Relaxed structures: Fm-3m BaS(100) on Pca21 ZrO2(100)

5 cells of BaS(100) on 4 of ZrO2(100), with [031] along [010]; the film is strained by +0.7% and +0.3% in the plane and +0.1% along its normal. The learned potential PET-MAD placed the film on the substrate, for up to three pairs of terminations. DFT then relaxed up to 6 Å on each side of the interface, with the rest of the substrate held and the rest of the film rigid, and the same atoms of each slab alone.

The interface (30 Ba, 112 O, 30 S and 56 Zr atoms), relaxed in r2SCAN+rVV10:
228
Lattice="10.1283 0 0 0 10.1708 0 0 0 50.4" pbc="T T F"
O 0.026 3.837 7.019
O 5.09 3.837 7.019
O 0.026 8.922 7.019
O 5.09 8.922 7.019
O 2.509 1.144 7.201
O 7.573 1.144 7.201
O 2.509 6.23 7.201
O 7.573 6.23 7.201
Zr 1.216 2.555 7.969
Zr 6.281 2.555 7.969
Zr 1.216 7.64 7.969
Zr 6.281 7.64 7.969
Zr 3.831 5.036 8.125
Zr 8.895 5.036 8.125
Zr 3.831 10.122 8.125
Zr 8.895 10.122 8.125
O 2.74 3.485 8.824
O 7.804 3.485 8.824
O 2.74 8.57 8.824
O 7.804 8.57 8.824
O 0.097 1.267 9.08
O 5.161 1.267 9.08
O 0.097 6.352 9.08
O 5.161 6.352 9.08
O 0.111 3.8 9.617
O 5.176 3.8 9.617
O 0.111 8.885 9.617
O 5.176 8.885 9.617
O 2.765 0.863 9.946
O 7.83 0.863 9.946
O 2.765 5.948 9.946
O 7.83 5.948 9.946
Zr 3.851 2.543 10.565
Zr 8.916 2.543 10.565
Zr 3.851 7.628 10.565
Zr 8.916 7.628 10.565
Zr 1.19 5.065 10.853
Zr 6.254 5.065 10.853
Zr 1.19 10.15 10.853
Zr 6.254 10.15 10.853
O 2.205 3.311 11.448
O 7.27 3.311 11.448
O 2.205 8.397 11.448
O 7.27 8.397 11.448
O 4.886 1.264 11.867
O 9.95 1.264 11.867
O 4.886 6.349 11.867
O 9.95 6.349 11.867
O 4.88 3.803 12.188
O 9.944 3.803 12.188
O 4.88 8.888 12.188
O 9.944 8.888 12.188
O 2.175 0.709 12.659
O 7.239 0.709 12.659
O 2.175 5.795 12.659
O 7.239 5.795 12.659
Zr 1.179 2.551 13.195
Zr 6.244 2.551 13.195
Zr 1.179 7.636 13.195
Zr 6.244 7.636 13.195
Zr 3.885 0.008 13.52
Zr 8.949 0.008 13.52
Zr 3.885 5.094 13.52
Zr 8.949 5.094 13.52
O 2.889 3.252 14.056
O 7.954 3.252 14.056
O 2.889 8.337 14.056
O 7.954 8.337 14.056
O 0.195 1.271 14.583
O 5.259 1.271 14.583
O 0.195 6.357 14.583
O 5.259 6.357 14.583
O 0.195 3.814 14.768
O 5.259 3.814 14.768
O 0.195 8.9 14.768
O 5.259 8.9 14.768
O 2.889 0.709 15.295
O 7.954 0.709 15.295
O 2.889 5.795 15.295
O 7.954 5.795 15.295
Zr 3.885 2.551 15.831
Zr 8.949 2.551 15.831
Zr 3.885 7.636 15.831
Zr 8.949 7.636 15.831
Zr 1.179 0.008 16.156
Zr 6.244 0.008 16.156
Zr 1.179 5.094 16.156
Zr 6.244 5.094 16.156
O 2.175 3.252 16.692
O 7.239 3.252 16.692
O 2.175 8.337 16.692
O 7.239 8.337 16.692
O 4.869 1.271 17.219
O 9.934 1.271 17.219
O 4.869 6.357 17.219
O 9.934 6.357 17.219
O 4.869 3.814 17.404
O 9.934 3.814 17.404
O 4.869 8.9 17.404
O 9.934 8.9 17.404
O 2.175 0.709 17.931
O 7.239 0.709 17.931
O 2.175 5.795 17.931
O 7.239 5.795 17.931
Zr 1.179 2.551 18.467
Zr 6.244 2.551 18.467
Zr 1.179 7.636 18.467
Zr 6.244 7.636 18.467
Zr 3.885 0.008 18.791
Zr 8.949 0.008 18.791
Zr 3.885 5.094 18.791
Zr 8.949 5.094 18.791
O 2.889 3.252 19.328
O 7.954 3.252 19.328
O 2.889 8.337 19.328
O 7.954 8.337 19.328
O 5.262 1.25 19.792
O 0.173 1.268 19.771
O 5.252 6.331 19.791
O 0.16 6.379 19.863
O 0.202 8.909 20.047
O 0.221 3.827 20.108
O 5.253 3.775 20.096
O 5.24 8.876 20.098
O 2.858 0.771 20.536
O 2.794 5.904 20.505
O 7.981 0.709 20.609
O 7.956 5.791 20.588
Zr 3.905 2.47 21.129
Zr 9.019 2.525 21.105
Zr 3.837 7.613 21.093
Zr 8.947 7.661 21.161
Zr 1.143 0.036 21.384
Zr 6.295 5.012 21.389
Zr 1.155 5.177 21.477
Zr 6.377 10.014 21.458
O 7.215 8.216 22.034
O 7.481 3.352 22.127
O 2.486 3.635 22.086
O 2.26 8.563 22.062
O 5.042 1.126 22.347
O 0.088 1.449 22.308
O 4.842 6.199 22.265
O 9.879 6.396 22.542
O 9.878 9.021 22.697
O 5.049 3.621 22.804
O 10.116 3.83 22.842
O 4.849 8.753 22.822
O 2.412 1.048 23.136
O 2.178 6.109 23.167
O 7.425 0.62 23.325
O 7.16 5.768 23.267
Zr 3.659 4.866 23.69
Zr 1.12 7.811 23.744
Zr 6.361 2.264 23.787
Zr 5.98 7.305 23.813
Zr 1.172 2.427 23.914
Zr 8.733 4.788 23.935
Zr 3.852 10.141 23.93
Zr 8.738 9.821 24.713
O 7.773 3.276 24.813
O 2.574 3.65 24.816
O 2.593 8.849 24.771
O 4.768 6.046 24.908
O 7.196 8.359 24.932
O 5.053 1.197 24.982
O 10.057 1.317 25.009
O 10.08 8.494 25.236
S 10.03 5.551 25.875
Ba 1.388 9.316 27.245
Ba 9.173 2.85 27.26
Ba 3.334 4.992 27.269
Ba 7.118 7.076 27.341
S 8.214 10.123 27.308
Ba 5.176 1.04 27.598
S 2.183 2.036 27.624
S 6.205 4.033 27.643
S 4.268 8.153 27.63
S 9.271 3.045 30.601
S 3.136 5.07 30.597
S 7.324 7.104 30.591
S 1.133 9.061 30.582
Ba 8.28 10.142 30.614
S 5.251 0.982 30.741
Ba 2.169 2.007 30.656
Ba 6.227 4.054 30.668
Ba 4.206 8.094 30.656
Ba 0.162 6.053 30.76
Ba 5.225 0.985 33.843
S 2.186 2.002 33.843
Ba 9.276 3.019 33.843
S 6.237 4.036 33.843
Ba 3.199 5.053 33.843
S 0.16 6.07 33.843
Ba 7.25 7.087 33.843
S 4.212 8.105 33.843
Ba 1.173 9.122 33.843
S 8.263 10.139 33.843
S 5.225 0.985 37.04
Ba 2.186 2.002 37.04
S 9.276 3.019 37.04
Ba 6.237 4.036 37.04
S 3.199 5.053 37.04
Ba 0.16 6.07 37.04
S 7.25 7.087 37.04
Ba 4.212 8.105 37.04
S 1.173 9.122 37.04
Ba 8.263 10.139 37.04
Ba 5.229 0.985 40.243
Ba 9.28 3.019 40.243
Ba 3.203 5.053 40.243
Ba 7.254 7.087 40.243
Ba 1.177 9.121 40.243
S 2.187 2.002 40.25
S 6.239 4.036 40.25
S 0.162 6.071 40.25
S 4.213 8.105 40.25
S 8.264 10.139 40.25
S 5.228 0.979 43.372
Ba 2.189 1.994 43.373
S 9.28 3.013 43.372
Ba 6.24 4.028 43.373
S 3.203 5.047 43.372
Ba 0.163 6.063 43.373
S 7.254 7.082 43.372
Ba 4.215 8.097 43.373
S 1.177 9.116 43.372
Ba 8.266 10.131 43.373

The strained slab of Fm-3m BaS(100) alone (30 Ba and 30 S atoms), relaxed in r2SCAN+rVV10:
60
Lattice="10.1283 0 0 0 10.1708 0 0 0 30.24" pbc="T T F"
Ba 5.236 0.979 7.186
S 2.198 1.999 7.189
Ba 9.286 3.011 7.188
S 6.249 4.034 7.189
Ba 3.207 5.047 7.187
S 0.169 6.065 7.191
Ba 7.261 7.08 7.186
S 4.224 8.101 7.189
Ba 1.184 9.114 7.187
S 8.275 10.135 7.19
S 5.232 0.986 10.313
Ba 2.195 2.001 10.319
S 9.283 3.02 10.314
Ba 6.245 4.036 10.319
S 3.206 5.055 10.313
Ba 0.169 6.07 10.319
S 7.257 7.089 10.313
Ba 4.22 8.104 10.318
S 1.181 9.123 10.313
Ba 8.271 10.138 10.319
Ba 5.232 0.987 13.525
S 2.193 2.004 13.525
Ba 9.283 3.021 13.525
S 6.245 4.038 13.525
Ba 3.206 5.056 13.525
S 0.168 6.072 13.525
Ba 7.258 7.09 13.525
S 4.219 8.107 13.525
Ba 1.181 9.124 13.525
S 8.271 10.141 13.525
S 5.232 0.987 16.722
Ba 2.193 2.004 16.722
S 9.283 3.021 16.722
Ba 6.245 4.038 16.722
S 3.206 5.056 16.722
Ba 0.168 6.072 16.722
S 7.258 7.09 16.722
Ba 4.219 8.107 16.722
S 1.181 9.124 16.722
Ba 8.271 10.141 16.722
Ba 5.236 0.987 19.924
S 2.195 2.004 19.932
Ba 9.287 3.021 19.924
S 6.246 4.038 19.932
Ba 3.21 5.055 19.924
S 0.169 6.073 19.932
Ba 7.262 7.089 19.924
S 4.22 8.107 19.932
Ba 1.185 9.124 19.924
S 8.272 10.141 19.932
S 5.236 0.981 23.054
Ba 2.196 1.996 23.055
S 9.287 3.015 23.054
Ba 6.248 4.03 23.055
S 3.21 5.05 23.054
Ba 0.171 6.065 23.055
S 7.261 7.084 23.054
Ba 4.222 8.099 23.055
S 1.184 9.118 23.054
Ba 8.273 10.133 23.055
